Relaxed point defects in CoTaO4 (I41md)

Each is one defect in a periodic cell, named by the atoms that it adds and removes. Nearby atoms may have rearranged, and its site needn't be the most stable one. Unless it was free, the lattice is the bulk crystal's, which may come from another functional.

One O vacancy (Co16O63Ta16), relaxed in r2SCAN:
95
Lattice="6.48 -6.48 5.8476 6.48 6.48 5.8476 -6.48 6.48 5.8476" pbc="T T T"
O 1.282 0.085 1.488
O 0 1.932 2.974
Co 3.274 3.231 2.957
O 4.554 -3.283 4.384
O 1.336 -0.022 4.426
Co 3.263 -0.018 4.407
O -1.998 3.213 4.362
Ta 0 3.222 4.446
O 1.998 3.213 4.362
O 4.52 3.254 4.374
O 3.265 -1.279 5.815
O 3.277 1.245 5.813
O -3.255 5.216 5.828
O 3.255 5.216 5.828
Co 0 0.01 5.886
Co 6.48 -0.035 5.851
O 0 1.92 5.892
O 6.48 1.87 5.856
Ta 3.233 3.231 5.939
O 0 4.536 5.87
Co 0 6.48 5.872
O 6.48 4.476 5.966
O 1.262 0.012 7.28
O 5.235 -0.037 7.278
O 7.725 -0.037 7.278
O -1.911 3.215 7.321
Co 0 3.222 7.287
O 1.911 3.215 7.321
O 4.561 3.215 7.339
O -1.262 6.507 7.271
O 1.262 6.507 7.271
O 5.198 6.565 7.335
O 4.516 -3.298 7.351
Co 6.48 -3.177 7.381
Ta 3.253 -0.017 7.397
Co 6.48 3.189 7.361
Ta -3.275 6.473 7.417
Ta 3.275 6.473 7.417
O 0 4.608 8.57
O 6.48 4.487 8.724
O 0 8.55 8.714
O 3.251 -1.328 8.792
O 9.709 -1.328 8.792
O 3.27 1.31 8.782
O 9.69 1.31 8.782
O 0 2.007 8.764
O 6.48 1.984 8.773
Co 3.235 3.21 8.799
Co 9.725 3.21 8.799
O -3.212 5.135 8.789
O 3.212 5.135 8.789
Ta 0 6.672 8.791
O -3.17 7.791 8.809
O 3.17 7.791 8.809
Co 3.206 9.711 8.805
O 6.48 -1.918 8.876
Ta 0 0.012 8.87
Ta 6.48 0.018 8.891
Ta 6.48 6.463 8.898
Ta 0 3.531 10.033
Co 3.257 0.001 10.249
Co 9.703 0.001 10.249
O 1.368 0.058 10.202
O 1.926 3.197 10.232
O 4.496 3.241 10.196
O 8.465 3.241 10.196
O -1.286 6.44 10.22
O 1.286 6.44 10.22
O 1.96 9.734 10.222
O 5.16 0.021 10.276
O 7.8 0.021 10.276
Ta 6.48 3.252 10.332
Co 3.217 6.462 10.255
O 5.144 6.458 10.274
Ta 0 9.738 10.383
O 3.255 1.254 11.662
O 9.705 1.254 11.662
O 6.48 1.945 11.723
O 0 4.478 11.67
O 6.48 4.586 11.714
O 3.215 5.201 11.662
O 3.203 7.725 11.661
Co 0 12.844 11.66
Ta 3.253 3.22 11.798
Ta 9.707 3.22 11.798
Ta 3.247 9.711 11.787
O 5.218 6.492 13.128
O 1.964 3.182 13.198
O 4.582 3.269 13.172
Co 6.48 3.303 13.172
O 8.378 3.269 13.172
Ta 3.227 6.463 13.245
O 1.919 9.695 13.187
O 6.48 4.519 14.621
O 5.112 6.538 16.05
